Relaxed structures: amorphous SiO2/HfO2 with an oxide layer of 75% Gd and 25% Ti

Each slab has the added oxide between SiO2 below and HfO2 above. Learned potentials melted, quenched and relaxed it. DFT then relaxed only its middle, for up to 12 steps.

A slab (Gd6Hf24O109Si24Ti2), relaxed in r2SCAN:
165
Lattice="10.5 0 0 0 10.5 0 0 0 29" pbc="T T F"
O 6.88 1.986 5.223
O 9.453 3.037 5.212
O 0.9 5.006 5.316
O 8.8 5.603 5.437
O 7.811 8.13 5.458
O 8.746 0.333 5.596
O 3.539 5.602 5.614
O 6.226 5.941 5.716
Si 8.409 1.913 5.798
Si 9.922 4.499 5.832
O 1.839 7.519 5.827
O 4.389 0.881 5.875
O 4.967 3.49 5.921
Si 5.539 1.998 6.145
Si 2.026 5.938 6.08
Si 7.684 6.596 6.059
O 10.185 8.838 6.145
O 2.057 10.131 6.127
Si 4.941 5.082 6.232
Si 8.664 9.329 6.206
Si 1.22 8.806 6.569
Si 3.386 0.126 6.916
O 8.416 2.32 7.37
O 10.035 4.465 7.461
O 3.985 9.291 7.602
O 5.978 1.661 7.691
O 1.813 5.718 7.681
O 7.998 6.759 7.673
O 8.048 9.364 7.726
O 4.933 5.23 7.836
O 3.024 1.074 8.16
O 1.264 8.725 8.191
O 1.68 3.224 8.258
Si 0.859 4.606 8.375
O 5.887 7.891 8.385
Si 7.259 2.281 8.485
Si 7.469 8.053 8.525
Si 4.512 8.521 8.903
O 6.696 3.713 9.028
Si 2.761 2.355 9.062
Si 5.211 4.374 9.169
O 4.09 3.215 9.372
O 3.268 7.581 9.416
Si 1.825 8.312 9.616
O 7.929 1.569 9.788
O 0.514 4.718 9.929
O 7.768 8.133 10.104
O 4.94 9.353 10.216
O 0.767 7.374 10.37
O 2.156 1.831 10.476
O 5.123 5.331 10.498
O 1.973 9.678 10.479
O 10.284 0.656 10.81
Si 8.971 1.604 11.029
Si 1.398 0.537 11.085
O 9.492 3.116 11.397
Si 0.057 4.339 11.423
Gd 6.157 8.211 11.552
Si 0.526 7.054 11.935
O 5.915 3.334 12.048
O 9.979 5.761 12.012
Si 5.303 4.792 12.05
O 8.206 0.906 12.289
O 1.351 3.989 12.379
O 1.959 6.533 12.533
O 1.592 0.54 12.699
O 6.314 5.935 12.675
O 0.131 8.332 12.768
O 3.891 4.848 12.9
Gd 6.095 1.464 13.033
O 7.893 8 13.143
Si 2.302 5.089 13.166
O 5.448 9.816 13.151
Gd 9.27 9.737 13.405
Ti 7.646 6.465 13.971
Ti 2.674 1.111 14.099
O 4.163 2.127 14.148
O 1.937 5.072 14.765
O 9.207 6.018 14.787
O 7.249 1.897 14.959
O 1.647 2.211 15.112
O 7.489 9.756 15.125
O 6.229 7.19 15.156
Gd 5.279 9.231 15.25
O 9.643 0.592 15.314
O 3.151 10.39 15.338
O 6.871 4.818 15.51
Si 8.043 0.631 15.67
O 9.557 3.265 15.936
Hf 0.042 5.123 15.991
Gd 3.553 3.368 16.113
O 4.352 5.539 16.164
Si 5.919 5.957 16.183
Hf 0.378 1.72 16.579
Hf 7.496 3.224 16.567
O 3.559 8.315 16.677
O 0.819 6.903 16.82
Hf 2.741 6.573 16.96
O 7.787 1.052 17.206
O 5.564 3.11 17.218
O 1.838 4.439 17.235
Hf 3.257 10.333 17.444
O 5.261 10.37 17.396
O 2.543 1.814 17.533
O 0.712 10.489 17.615
O 9.626 5.159 17.735
O 6.368 6.378 17.654
O 10.464 2.711 18.302
O 7.64 3.455 18.579
O 7.985 8.624 18.825
O 2.842 6.771 18.918
Hf 7.025 10.477 18.852
O 3.745 3.758 19.036
Gd 0.039 6.872 19.032
Hf 1.893 3.293 19.053
Hf 5.633 3.387 19.296
O 3.135 9.678 19.268
Hf 9.327 4.001 19.436
Hf 7.048 6.93 19.396
Hf 0.08 0.068 19.513
O 8.738 0.658 19.482
O 8.651 5.852 19.823
O 6.082 1.519 19.93
O 0.777 4.873 19.937
O 5.659 8.45 19.959
O 1.199 1.62 20.115
O 6.035 5.213 20.09
Hf 3.658 8.058 20.097
O 0.72 8.723 20.051
O 4.711 3.418 21.677
O 9.96 3.413 21.669
O 4.711 6.918 21.676
O 9.959 6.917 21.669
O 4.712 10.421 21.677
O 9.961 10.418 21.673
O 1.991 3.42 21.864
O 7.24 3.421 21.87
O 1.99 6.918 21.869
O 7.24 6.921 21.876
O 1.992 10.417 21.868
O 7.242 10.423 21.871
Hf 0.876 1.667 22.15
Hf 6.126 1.671 22.16
Hf 0.878 5.166 22.151
Hf 6.128 5.17 22.161
Hf 0.878 8.668 22.152
Hf 6.129 8.672 22.159
Hf 3.462 3.418 23.26
Hf 8.716 3.418 23.258
Hf 3.464 6.917 23.261
Hf 8.718 6.918 23.26
Hf 3.464 10.418 23.26
Hf 8.715 10.42 23.259
O 4.762 1.668 23.637
O 10.014 1.669 23.629
O 4.762 5.169 23.635
O 10.014 5.166 23.626
O 4.762 8.668 23.632
O 10.014 8.663 23.628
O 2.319 1.67 23.676
O 7.571 1.671 23.684
O 2.319 5.168 23.681
O 7.572 5.169 23.687
O 2.32 8.669 23.682
O 7.572 8.674 23.686

A slab (Gd6Hf24O109Si24Ti2), relaxed in r2SCAN:
165
Lattice="10.5 0 0 0 10.5 0 0 0 30" pbc="T T F"
O 8.882 0.385 5.373
O 0.942 1.291 5.467
O 3.593 0.827 5.601
O 0.524 9.231 5.596
O 6.196 0.616 5.686
O 0.556 6.672 5.828
Si 10.387 0.167 5.953
O 2.601 3.229 6.109
Si 7.65 1.052 6.219
Si 2.325 1.642 6.21
O 7.774 2.646 6.166
O 9.667 4.363 6.325
O 2.803 8.039 6.332
Si 1.197 8.036 6.449
O 5.389 7.23 6.516
Si 4.857 0.524 6.584
O 7.023 5.058 6.589
Si 8.195 3.984 6.946
O 4.294 5.002 6.92
Si 0.125 5.529 6.894
Si 5.708 5.776 7.177
Si 4.173 8.086 7.193
Si 2.924 4.26 7.324
O 4.696 9.592 7.285
O 10.269 0.291 7.564
O 1.544 5.079 7.554
O 7.701 0.554 7.771
O 2.305 1.253 7.813
O 4.858 1.587 7.842
O 9.619 6.216 7.988
O 0.794 8.129 8.046
O 8.339 3.732 8.542
O 8.791 8.791 8.468
Si 8.999 10.402 8.474
Si 3.509 1.893 8.719
O 3.242 3.494 8.729
O 3.883 7.493 8.687
Si 9.894 7.629 8.724
O 5.988 5.991 8.765
Si 4.952 6.856 9.761
O 9.298 0.397 9.928
Si 8.648 3.909 10.114
O 3.507 1.374 10.244
O 10.304 3.619 10.322
O 10.122 7.367 10.287
O 8.073 5.209 10.837
O 4.493 5.725 10.829
O 5.265 8.139 10.75
O 2.371 4.205 10.899
O 8.057 2.743 11.14
O 5.416 0.246 11.53
O 4.906 3.206 11.46
Si 0.884 4.087 11.483
Gd 9.823 1.44 11.61
Si 4.418 1.558 11.578
Si 3.794 4.491 11.585
Si 10.246 6.925 11.812
Si 5.421 9.175 12.006
O 0.378 5.483 12.059
O 1.257 0.125 12.292
O 0.791 7.949 12.529
O 0.874 2.921 12.584
Gd 7.095 4.19 12.553
O 8.866 7.018 12.615
O 6.86 8.78 12.633
O 9.353 9.837 12.623
O 3.792 1.586 13.049
Si 0.417 9.433 12.96
O 3.444 4.87 13.119
O 4.367 9.036 13.288
Si 7.638 7.603 13.44
O 7.125 1.232 13.812
O 6.723 6.325 13.852
Gd 1.742 1.423 14.001
Ti 8.475 0.111 14.133
O 9.735 1.478 14.136
O 5.488 3.956 14.293
O 8.239 4.161 14.545
O 0.571 9.636 14.581
O 8.216 8.442 14.723
Si 4.313 9.321 14.913
Gd 5.355 1.772 14.963
Ti 3.657 4.657 14.953
O 3.46 0.189 15.279
O 3.172 2.884 15.455
O 2.303 5.854 15.542
O 5.821 9.633 15.47
Hf 6.732 5.064 15.554
O 3.68 8.083 15.743
O 8.674 0.011 16.032
Gd 8.958 2.683 16.056
O 4.802 5.366 16.269
O 6.737 3.097 16.408
Si 2.477 7.197 16.424
O 0.985 1.048 16.502
Hf 0.081 9.745 16.487
Hf 7.372 8.751 16.575
O 6.984 6.811 16.682
O 1.194 8.13 16.741
Hf 2.901 1.54 17.038
O 4.971 1.296 17.351
O 9.108 4.338 17.667
O 9.127 8.69 17.718
O 3.003 6.795 17.946
O 8.179 1.643 18.052
O 2.563 3.033 18.202
Gd 5.308 6.479 18.216
O 6.084 8.89 18.189
O 2.956 10.388 18.296
Hf 6.459 2.746 18.405
O 6.123 4.615 18.723
Hf 4.925 10.268 18.919
O 0.128 0 19.293
Hf 9.321 4.742 19.52
Hf 9.198 1.403 19.694
O 5.486 1.525 19.734
Hf 9.36 8.529 19.708
O 0.042 2.913 19.799
O 0.831 5.32 19.757
Hf 2.269 6.706 19.821
O 8.457 6.706 19.907
O 3.664 8.584 19.895
Hf 2.003 3.435 19.978
O 3.47 5.054 20.005
Hf 1.985 10.047 20.024
O 7.896 3.162 20.075
O 0.873 8.201 20.065
O 8.081 10.124 20.137
O 2.69 1.437 20.424
O 5.55 6.737 21.109
O 5.404 10.135 21.152
O 5.438 3.283 21.437
O 8.916 1.446 21.744
Hf 4.487 1.566 21.688
O 8.915 4.909 21.72
O 3.015 3.373 21.843
Hf 4.524 5.002 21.823
O 3.028 6.803 21.806
O 8.908 8.44 21.763
Hf 4.517 8.43 21.86
O 2.941 9.959 21.856
Hf 7.428 3.219 22.088
Hf 7.427 6.722 22.087
Hf 7.428 10.22 22.091
O 6.538 1.469 22.713
O 0.513 3.21 22.744
O 6.54 4.97 22.706
O 0.512 6.715 22.747
O 6.537 8.47 22.714
O 0.512 10.213 22.755
Hf 9.952 4.968 23.447
Hf 9.95 1.467 23.46
Hf 9.95 8.468 23.456
O 3.59 1.466 23.633
O 3.592 4.97 23.632
O 3.594 8.468 23.644
Hf 2.264 3.215 23.68
Hf 2.265 6.716 23.682
Hf 2.265 10.213 23.686
O 8.736 3.217 23.807
O 8.734 6.712 23.803
O 8.733 10.214 23.813
O 1.224 1.468 24.529
O 1.225 4.963 24.52
O 1.223 8.462 24.527

A slab (Gd6Hf24O109Si24Ti2), relaxed in r2SCAN:
165
Lattice="10.5 0 0 0 10.5 0 0 0 29" pbc="T T F"
O 8.595 2.858 5.133
O 0.786 3.398 5.309
O 10.207 0.818 5.397
O 5.875 2.416 5.454
O 2.65 5.409 5.472
O 3.262 2.797 5.608
Si 10.053 2.413 5.735
O 3.583 8.041 5.681
O 1.741 9.798 5.673
O 4.184 0.282 5.893
Si 7.246 3.088 6.034
Si 2.167 3.931 6.013
Si 4.482 1.883 6.138
O 9.866 8.601 6.091
O 5.073 6.066 6.245
Si 0.245 10.005 6.207
O 7.181 4.684 6.317
Si 3.532 6.531 6.285
O 7.477 7.368 6.283
Si 3.209 9.513 6.269
Si 6.567 6.095 6.82
Si 8.673 8.107 7.115
O 10.048 2.59 7.345
O 7.49 2.323 7.443
O 2.063 4.099 7.647
O 4.572 2.184 7.728
O 2.935 6.519 7.806
O 0.291 10.341 7.798
O 3.147 9.309 7.871
O 8.343 9.506 7.91
Si 8.811 2.454 8.365
O 6.499 6.269 8.441
O 8.938 7.068 8.385
Si 2.335 5.307 8.718
Si 9.527 10.202 8.807
O 9.005 1.145 9.271
Si 4.684 1.499 9.267
O 8.731 3.681 9.433
Si 7.631 6.942 9.402
Si 3.139 9.567 9.428
O 3.319 0.671 9.609
O 3.663 4.999 9.61
O 5.851 0.341 9.663
O 1.072 5.43 9.693
O 4.396 8.682 9.921
O 7.002 8.306 10.057
O 1.845 9.062 10.208
O 9.823 9.402 10.172
O 4.778 2.722 10.306
Si 5.779 9.349 10.411
O 8.082 5.937 10.585
Si 4.017 4.045 10.879
Si 8.713 4.435 10.862
Si 1.274 4.823 11.211
Si 0.601 9.43 11.161
O 2.439 3.692 11.351
O 10.236 4.369 11.567
O 0.788 0.328 11.919
O 4.977 4.768 11.951
O 5.551 9.385 12.035
O 7.802 3.93 12.086
O 1.835 6.019 12.095
O 0.473 8.258 12.282
O 3.139 8.155 12.789
Si 1.724 7.383 12.917
Hf 6.602 5.49 12.977
Si 4.688 8.607 13.188
O 8.474 6.281 13.283
Si 0.928 0.946 13.424
O 2.327 1.755 13.607
O 5.476 7.207 13.619
O 10.078 1.754 13.813
Gd 9.315 3.822 14
O 1.085 6.98 14.339
O 4.456 9.487 14.532
O 6.82 4.571 14.636
Hf 9.541 7.338 14.571
O 1.091 10.312 14.616
O 0.932 4.039 14.691
O 8.31 8.821 14.7
Ti 2.608 3.15 15.034
O 4.206 1.981 15.281
O 6.895 0.832 15.458
Hf 2.958 0.25 15.573
O 9.272 5.707 15.708
O 3.169 4.8 15.788
Gd 4.639 7.346 15.952
Ti 7.435 9.687 16.038
O 8.829 3.124 16.115
Gd 10.102 1.22 16.177
O 1.831 1.956 16.194
O 2.656 8.548 16.155
Gd 1.154 5.496 16.328
Hf 7.612 4.739 16.525
O 10.494 7.83 16.535
Hf 5.641 1.67 16.655
O 6.143 8.711 16.873
O 6.403 6.257 17.049
Si 1.324 8.6 17.077
O 8.76 10.158 17.138
O 4.044 0.444 17.291
O 1.18 10.206 17.37
O 6.182 3.458 17.466
O 0.985 4.085 18.092
O 4.254 7.385 18.132
O 6.286 0.692 18.338
O 10.001 1.562 18.378
O 1.518 7.655 18.423
O 8.286 4.916 18.51
Hf 6.242 7.487 18.703
O 7.93 8.38 19.133
Hf 9.692 3.618 19.198
Gd 8.29 0.275 19.3
Hf 4.452 0.502 19.345
Hf 1.217 0.602 19.268
O 2.854 1.944 19.285
Gd 9.859 7.424 19.284
Hf 6.525 3.841 19.439
O 2.754 9.758 19.57
O 8.038 2.597 19.737
Hf 2.16 3.923 19.735
Hf 3.182 7.703 19.674
O 2.895 5.698 19.795
O 5.946 5.768 19.918
O 5.247 9.068 19.933
O 5.333 2.346 20.037
O 0.122 5.413 20.041
O 0.03 9.511 19.952
O 0.626 2.47 20.174
O 4.079 0.497 21.617
O 9.329 0.503 21.611
O 4.075 4 21.615
O 9.324 4.002 21.612
O 4.078 7.5 21.618
O 9.327 7.494 21.615
O 1.355 0.495 21.813
O 6.607 0.497 21.804
O 1.353 3.997 21.817
O 6.603 3.997 21.805
O 1.355 7.491 21.816
O 6.604 7.497 21.806
Hf 0.24 2.246 22.099
Hf 5.489 2.246 22.096
Hf 0.238 5.744 22.105
Hf 5.488 5.747 22.095
Hf 0.242 9.244 22.098
Hf 5.488 9.247 22.099
Hf 2.826 0.494 23.203
Hf 8.076 0.497 23.194
Hf 2.827 3.994 23.203
Hf 8.073 3.996 23.196
Hf 2.826 7.493 23.205
Hf 8.073 7.495 23.197
O 1.677 2.245 23.629
O 4.119 2.246 23.569
O 6.926 2.247 23.622
O 9.367 2.249 23.567
O 1.679 5.744 23.635
O 4.122 5.747 23.571
O 6.926 5.747 23.62
O 9.368 5.746 23.576
O 1.677 9.243 23.628
O 4.12 9.249 23.574
O 6.927 9.247 23.623
O 9.368 9.249 23.565

A slab (Gd6Hf24O109Si24Ti2), relaxed in r2SCAN:
165
Lattice="10.5 0 0 0 10.5 0 0 0 29" pbc="T T F"
O 2.804 2.815 5.19
O 8.186 3.61 5.172
O 5.684 2.677 5.338
O 4.209 0.537 5.401
O 9.304 6.249 5.428
O 0.268 4.088 5.511
O 7.726 0.898 5.556
O 0.856 7.983 5.613
Si 4.201 2.12 5.763
Si 7.235 2.443 5.846
Si 9.264 4.665 5.845
O 6.186 9.282 5.834
O 3.549 8.567 5.921
O 8.827 8.846 5.854
Si 1.425 3.113 6.082
Si 9.853 7.605 6.164
Si 4.667 9.713 6.222
Si 7.643 9.903 6.247
O 0.707 1.694 6.476
Si 2.077 8.446 6.597
O 1.689 9.894 7.201
O 4.124 2.274 7.369
O 8.797 4.752 7.399
O 7.365 2.613 7.468
O 1.978 3.761 7.467
Si 0.971 0.713 7.759
O 2.145 7.383 7.829
O 10.065 7.369 7.791
O 4.688 10.034 7.811
O 7.71 10.076 7.858
Si 2.926 2.761 8.336
Si 7.881 3.848 8.386
O 10.11 0.345 8.521
O 6.516 4.664 8.711
O 1.993 1.491 8.766
Si 0.854 7.152 8.794
Si 8.795 9.96 9.027
Si 4.869 10.363 9.465
O 8.796 8.438 9.62
O 3.502 3.441 9.67
O 8.807 3.529 9.709
O 10.393 6.136 9.788
O 5.804 1.187 9.874
O 1.155 8.167 10.018
O 5.304 8.899 10.015
O 0.991 3.695 10.101
O 8.256 0.355 10.209
Si 6.328 5.205 10.23
O 7.712 6.064 10.427
Si 9.023 6.999 10.378
O 3.577 0.218 10.519
O 5.133 6.262 10.475
Si 10.044 3.507 10.829
Si 2.426 3.621 10.902
O 6.2 3.776 11.044
Si 4.806 7.761 11.098
Si 6.162 2.143 11.222
O 10.057 1.967 11.372
Si 8.856 0.916 11.591
O 3.29 7.885 11.638
Gd 1.508 9.555 11.667
O 2.42 2.244 11.772
O 2.675 4.884 11.801
O 9.406 7.292 11.895
Si 3.555 1.104 11.967
Gd 1.08 6.299 12.006
O 7.511 1.728 12.051
O 10.151 4.422 12.171
O 4.972 1.771 12.258
O 9.539 10.175 12.331
O 5.834 7.996 12.375
O 2.959 0.122 13.083
Gd 8.022 8.591 13.149
O 0.983 8.244 13.257
Ti 5.041 7.528 14.101
O 4.234 6.022 14.426
O 0.951 6.046 14.478
O 7.847 10.301 14.504
Gd 0.21 3.677 14.573
Si 0.357 7.606 14.609
O 9.258 7.612 14.735
O 6.735 7.451 14.77
O 8.8 4.721 15.198
O 3.957 8.514 15.206
O 1.167 1.628 15.426
Gd 2.841 0.082 15.492
O 9.169 2.295 15.574
O 1.079 8.389 15.83
O 4.247 1.58 15.857
Gd 2.781 6.727 15.926
Ti 7.899 0.66 15.997
Hf 7.972 6.509 16.084
O 6.89 2.337 16.238
Si 8.066 3.544 16.183
O 6.908 4.782 16.576
O 0.831 3.896 16.734
O 6.482 10.35 16.956
Hf 0.356 1.758 17.184
O 9.268 0.203 17.318
O 9.507 6.837 17.342
Hf 5.275 1.607 17.477
O 6.619 7.145 17.477
O 1.355 10.416 17.549
O 8.983 3.638 17.605
O 4.104 6.868 17.715
O 4.552 3.586 17.813
O 4.054 10.288 17.753
O 1.416 6.866 17.851
Hf 0.33 8.642 17.952
Hf 0.119 5.215 18.106
Hf 5.621 5.35 18.098
Hf 5.547 8.774 18.095
O 1.827 2.025 18.695
O 7.032 1.727 18.887
Hf 2.747 0.078 19.223
O 1.837 4.972 19.228
Hf 8.299 0.053 19.292
Hf 3.152 3.459 19.313
Hf 8.161 3.34 19.429
O 6.868 4.79 19.384
Hf 2.874 6.919 19.36
O 1.797 8.74 19.373
O 6.828 9.266 19.373
O 9.664 9.023 19.496
O 4.197 1.627 19.643
O 9.543 1.694 19.741
O 4.282 8.554 19.713
O 9.668 4.864 19.758
O 4.279 5.28 19.764
O 3.14 3.422 21.389
O 8.391 3.43 21.392
O 3.146 6.928 21.387
O 8.394 6.926 21.393
O 3.144 10.433 21.392
O 8.395 10.426 21.392
O 0.419 3.427 21.588
O 5.669 3.425 21.585
O 0.421 6.926 21.582
O 5.672 6.928 21.589
O 0.421 10.426 21.59
O 5.673 10.427 21.583
Hf 4.554 1.675 21.876
Hf 9.807 1.676 21.876
Hf 4.558 5.176 21.871
Hf 9.805 5.176 21.876
Hf 4.559 8.678 21.873
Hf 9.807 8.675 21.876
Hf 1.892 3.425 22.975
Hf 7.14 3.425 22.976
Hf 1.893 6.925 22.971
Hf 7.144 6.926 22.979
Hf 1.893 10.426 22.977
Hf 7.142 10.426 22.976
O 8.434 1.679 23.347
O 3.187 5.175 23.342
O 3.187 8.678 23.343
O 8.437 8.676 23.349
O 0.744 1.677 23.403
O 3.186 1.678 23.351
O 5.993 1.675 23.402
O 0.746 5.179 23.401
O 5.995 5.176 23.4
O 8.437 5.178 23.351
O 0.746 8.673 23.402
O 5.996 8.68 23.404

A slab (Gd6Hf24O109Si24Ti2), relaxed in r2SCAN:
165
Lattice="10.5 0 0 0 10.5 0 0 0 29" pbc="T T F"
O 7.322 1.73 5.139
O 6.641 9.567 5.219
O 9.236 10.458 5.248
O 7.495 7.1 5.405
O 0.609 8.67 5.364
O 7.77 4.581 5.457
O 1.306 0.767 5.608
Si 7.697 0.242 5.691
O 10.034 6.24 5.67
O 4.83 7.526 5.807
O 2.22 6.694 5.865
Si 0.179 10.134 5.902
Si 7.357 3.101 6.046
Si 8.454 5.959 6.047
Si 6.352 8.117 5.951
O 3.028 2.708 6.078
O 4.219 4.967 6.167
Si 0.727 7.261 6.165
Si 3.73 6.478 6.431
O 5.844 3.1 6.663
Si 1.938 1.7 6.78
Si 4.263 3.494 6.834
O 8.655 2.882 6.974
O 7.672 0.173 7.326
O 6.643 8.289 7.534
O 0.143 10.117 7.533
O 0.671 2.4 7.581
O 8.443 6.073 7.68
O 0.541 7.594 7.765
O 2.887 0.908 7.866
O 3.634 6.554 8.029
Si 9.725 2.888 8.162
Si 7.491 9.409 8.335
O 3.903 3.24 8.426
Si 0.024 8.908 8.613
O 10.012 4.357 8.796
O 8.915 8.895 8.893
Si 3.568 1.775 9.123
Si 9.079 5.64 9.08
O 9.162 1.903 9.289
Si 3.338 6.515 9.64
O 5.022 1.27 9.694
O 6.611 9.744 9.653
O 9.959 6.761 9.85
O 0.963 9.298 9.809
O 1.874 5.84 9.925
O 2.458 1.798 10.315
O 8.11 5.116 10.282
O 3.237 8.045 10.325
O 4.394 5.663 10.515
Si 6.079 0.414 10.621
Si 9.107 1.663 10.862
Si 0.653 6.295 10.874
Si 1.916 8.762 10.992
O 7.539 1.159 11.13
O 0.001 0.995 11.308
Si 1.647 1.172 11.609
O 8.911 3.035 11.737
Si 8.865 4.683 11.678
O 1.041 7.606 11.723
O 10.416 5.166 11.786
O 2.262 10.122 11.8
O 5.424 0.153 12.049
Si 4.337 5.369 12.159
O 5.292 4.082 12.564
O 2.857 5.063 12.695
O 4.999 6.708 12.841
O 1.845 2.012 12.932
O 7.871 4.965 12.864
Gd 6.851 2.785 12.967
Gd 4.558 8.995 13.313
O 2.614 8.201 13.719
O 9.179 10.238 14.038
Gd 1.852 3.84 14.177
Gd 6.682 6.247 14.221
O 6.449 8.453 14.182
O 10.159 3.664 14.456
O 8.638 7.363 14.68
Ti 7.968 9.272 14.875
O 7.375 3.491 14.983
O 1.051 6.288 15.018
Si 2.075 7.582 15.053
O 6.889 0.224 15.509
O 4.299 9.88 15.539
Gd 0.175 0.264 15.611
O 4.941 1.939 15.796
Ti 9.099 3.557 15.8
O 5.446 5.341 15.848
O 1.602 1.934 15.871
O 1.063 8.631 15.871
Hf 9.993 7.132 16.028
Si 5.412 0.408 16.108
O 3.286 7.264 16.111
O 9.291 1.838 16.437
O 2.807 4.3 16.387
Hf 5.919 3.5 16.456
O 8.99 9.041 16.547
O 9.147 5.351 16.609
Hf 3.941 5.728 17.323
Hf 1.948 2.877 17.459
Gd 3.783 8.95 17.629
O 7.372 3.098 17.701
O 5.414 0.085 17.751
O 0.096 3.596 17.881
O 5.127 7.277 18.012
O 0.068 0.242 18.054
O 4.949 4.085 18.14
O 10.159 7.292 18.18
Hf 9.232 2.054 18.534
Hf 9.19 9.227 18.559
O 2.566 1.472 18.721
Hf 9.342 5.19 18.709
O 2.521 6.287 18.662
O 8.085 0.501 18.955
O 7.5 5.831 19.027
O 2.226 9.039 19.162
O 7.516 8.693 19.411
Hf 6.446 3.881 19.636
Hf 6.261 0.131 19.65
Hf 1.327 0.318 19.712
O 8.529 3.597 19.673
Hf 6.181 7.222 19.699
Hf 1.212 7.298 19.686
O 10.451 1.755 20.148
O 5.672 2.012 20.085
O 5.095 9.041 20.147
O 0.007 5.706 20.19
O 10.423 9.054 20.178
O 5.294 5.475 20.264
O 1.248 0.264 21.831
O 6.497 0.265 21.82
O 1.246 3.763 21.827
O 6.495 3.767 21.821
O 1.248 7.268 21.826
O 6.496 7.264 21.819
O 3.969 0.268 22.013
O 9.222 0.265 22.021
O 3.965 3.765 22.012
O 9.22 3.767 22.02
O 3.97 7.266 22.02
O 9.218 7.268 22.015
Hf 5.085 2.017 22.3
Hf 10.337 2.016 22.312
Hf 5.083 5.515 22.302
Hf 10.333 5.519 22.306
Hf 5.086 9.017 22.3
Hf 10.338 9.016 22.311
Hf 2.504 0.265 23.412
Hf 7.749 0.264 23.407
Hf 2.499 3.764 23.41
Hf 7.746 3.765 23.407
Hf 2.499 7.265 23.411
Hf 7.746 7.265 23.405
O 1.205 2.017 23.788
O 3.649 2.016 23.829
O 6.453 2.018 23.774
O 8.894 2.015 23.833
O 1.202 5.52 23.779
O 3.644 5.512 23.831
O 6.449 5.516 23.777
O 8.892 5.518 23.83
O 1.207 9.015 23.786
O 3.65 9.019 23.83
O 6.454 9.017 23.774
O 8.895 9.013 23.833
